Relaxed point defects in Ba3Nb5O15 (P4/mbm)

Each is one defect in a periodic cell, named by the atoms that it adds and removes. Nearby atoms may have rearranged, and its site needn't be the most stable one. Unless it was free, the lattice is the bulk crystal's, which may come from another functional.

One interstitial He atom (Ba12HeNb20O60), relaxed in r2SCAN with the lattice free:
93
Lattice="0.0006 0.0007 7.9768 12.6482 -0.0025 11.9661 -0.0044 12.646 -11.964" pbc="T T T"
O 2.589 11.593 -7.99
O 0.079 8.299 -6.052
O 0.866 10.878 -5.962
Nb 2.682 11.666 -6.01
O 3.546 9.879 -5.94
Nb 6.291 12.627 -5.88
Ba 1.977 8.572 -3.975
O 2.677 11.741 -4.001
O 6.171 12.483 -4.002
O 1.959 6.423 -2.107
O 4.545 7.206 -2.069
O 3.544 9.877 -2.057
O 8.279 12.56 -2.102
O 0.074 8.299 -1.95
Nb 5.338 9.025 -2.003
O 0.865 10.877 -2.042
Nb 2.686 11.665 -1.996
O 6.406 10.67 -1.881
O 0.962 2.665 -0.013
O 3.611 5.472 -0.012
O 0.093 6.27 -0.008
Ba 6.305 6.33 -0.015
Ba 2.254 8.355 0.015
O 5.207 8.909 -0.013
Ba 8.602 10.695 0.015
O 5.431 4.564 1.939
O 7.189 8.085 1.92
O 9.862 9.089 1.944
O 6.413 10.669 1.85
O 1.758 0.878 1.972
Nb 0.967 2.699 1.988
O 2.76 3.56 1.957
Nb 3.607 5.353 1.983
O 4.544 7.209 2.04
Nb 9.007 7.298 1.983
Nb 5.338 9.022 1.973
Nb 11.655 9.944 1.99
O 10.862 11.765 1.95
O 1.962 6.42 2.082
O 8.277 12.568 2.08
Ba 4.326 2.299 4.004
O 0.979 2.624 3.976
O 7.158 3.607 3.976
O 3.716 5.253 3.976
Ba 6.308 6.329 3.974
O 8.897 7.42 3.977
O 5.48 9.036 3.975
O 11.622 10.031 3.977
Ba 8.3 10.348 4.005
Ba 12.641 12.642 3.975
O 4.333 0.1 5.867
O 8.085 5.444 5.889
O 10.663 6.232 5.863
O 1.757 0.879 5.976
Nb 0.97 2.701 5.958
O 2.759 3.562 5.999
Nb 7.273 3.631 5.975
O 5.43 4.561 6.011
Nb 3.608 5.359 5.962
Nb 9.007 7.292 5.963
O 7.191 8.088 6.029
O 9.864 9.087 6.014
Nb 11.653 9.942 5.961
O 10.864 11.765 6.003
O 6.225 1.97 6.096
Nb 12.629 6.322 6.077
He 7.838 1.526 7.982
Ba 4.011 1.957 7.99
O 7.383 3.807 7.965
Ba 10.358 4.318 7.993
O 12.531 6.374 7.968
O 9.013 7.155 7.965
O 11.692 9.967 7.966
O 6.219 1.971 9.833
Nb 9.95 0.975 9.945
O 12.54 4.347 9.915
O 11.761 1.77 10.011
O 9.067 2.759 9.979
Nb 7.275 3.636 9.952
O 8.087 5.442 10.038
Nb 6.314 0.004 10.074
O 4.335 0.092 10.054
O 10.662 6.236 10.067
Nb 12.637 6.316 10.072
O 6.401 0.117 11.953
O 9.939 0.924 11.954
Ba 10.608 4.07 11.98
O 11.762 1.773 13.894
O 9.069 2.761 13.934
Nb 9.946 0.975 13.958
O 12.547 4.348 13.991
O 10.101 1.009 15.942
Ba 12.643 -0.002 19.928

One O vacancy (Ba18Nb30O89), relaxed in r2SCAN:
137
Lattice="0 0 11.96 12.6424 0 0 0 12.6424 0" pbc="T T T"
Ba 0 0 0
O 6.321 0 0
O 10.003 0.955 0
Ba 4.169 2.152 0
O 1.067 2.571 0
O 7.276 3.681 0
Ba 10.392 4.071 0
O 3.75 5.255 0
Ba 6.321 6.321 0
O 8.892 7.388 0
Ba 2.251 8.572 0
O 5.366 8.961 0
O 11.576 10.072 0
Ba 8.473 10.49 0
O 2.64 11.688 0
O 12.584 4.409 1.794
O 10.73 6.263 1.794
O 1.912 6.379 1.794
O 0.058 8.233 1.794
Nb 6.321 0 1.991
O 4.34 0.101 2.002
O 1.75 0.868 2.034
Nb 9.944 0.958 1.995
O 11.761 1.817 1.971
O 6.22 1.981 2.002
Nb 0.974 2.692 1.984
O 9.072 2.751 1.991
O 2.773 3.549 2.022
Nb 7.279 3.623 1.995
O 5.453 4.571 2.034
Nb 3.629 5.347 1.984
O 8.138 5.44 1.971
O 4.505 7.203 1.971
Nb 9.013 7.295 1.984
O 7.189 8.072 2.034
Nb 5.364 9.02 1.995
O 9.87 9.094 2.022
O 3.57 9.891 1.991
Nb 11.669 9.951 1.984
O 6.422 10.661 2.002
O 0.881 10.826 1.971
Nb 2.699 11.685 1.995
O 10.892 11.774 2.034
O 8.302 12.542 2.002
Nb 0 6.321 2.166
Ba 0 0 3.989
O 6.321 0 3.989
O 10.013 1 3.986
Ba 4.193 2.128 3.991
O 0.92 2.698 3.97
O 7.321 3.692 3.986
Ba 10.412 4.09 3.997
O 3.624 5.401 3.97
O 0 6.321 3.981
Ba 6.321 6.321 3.989
O 9.019 7.241 3.97
Ba 2.231 8.552 3.997
O 5.322 8.951 3.986
O 11.722 9.945 3.97
Ba 8.45 10.514 3.991
O 2.63 11.643 3.986
Nb 6.321 0 5.98
O 4.34 0.097 5.98
O 1.766 0.886 5.98
Nb 9.948 0.959 5.98
O 11.769 1.773 5.98
O 6.224 1.982 5.98
Nb 0.96 2.709 5.98
O 9.094 2.773 5.98
O 2.764 3.557 5.98
Nb 7.28 3.627 5.98
O 12.543 4.36 5.98
O 5.435 4.555 5.98
Nb 3.612 5.362 5.98
O 8.094 5.448 5.98
O 10.682 6.222 5.98
Nb 0 6.321 5.98
O 1.961 6.421 5.98
O 4.549 7.194 5.98
Nb 9.03 7.281 5.98
O 7.207 8.088 5.98
O 0.099 8.282 5.98
Nb 5.362 9.015 5.98
O 9.879 9.085 5.98
O 3.548 9.869 5.98
Nb 11.683 9.934 5.98
O 6.418 10.661 5.98
O 0.873 10.87 5.98
Nb 2.694 11.683 5.98
O 10.876 11.757 5.98
O 8.303 12.546 5.98
Ba 0 0 7.971
O 6.321 0 7.971
O 10.013 1 7.974
Ba 4.193 2.128 7.969
O 0.92 2.698 7.99
O 7.321 3.692 7.974
Ba 10.412 4.09 7.963
O 3.624 5.401 7.99
O 0 6.321 7.979
Ba 6.321 6.321 7.971
O 9.019 7.241 7.99
Ba 2.231 8.552 7.963
O 5.322 8.951 7.974
O 11.722 9.945 7.99
Ba 8.45 10.514 7.969
O 2.63 11.643 7.974
Nb 0 6.321 9.794
O 1.75 0.868 9.926
O 2.773 3.549 9.938
O 5.453 4.571 9.926
O 7.189 8.072 9.926
O 9.87 9.094 9.938
O 10.892 11.774 9.926
Nb 6.321 0 9.969
O 4.34 0.101 9.958
Nb 9.944 0.958 9.965
O 11.761 1.817 9.989
O 6.22 1.981 9.958
Nb 0.974 2.692 9.976
O 9.072 2.751 9.969
Nb 7.279 3.623 9.965
Nb 3.629 5.347 9.976
O 8.138 5.44 9.989
O 4.505 7.203 9.989
Nb 9.013 7.295 9.976
Nb 5.364 9.02 9.965
O 3.57 9.891 9.969
Nb 11.669 9.951 9.976
O 6.422 10.661 9.958
O 0.881 10.826 9.989
Nb 2.699 11.685 9.965
O 8.302 12.542 9.958
O 12.584 4.409 10.166
O 10.73 6.263 10.166
O 1.912 6.379 10.166
O 0.058 8.233 10.166
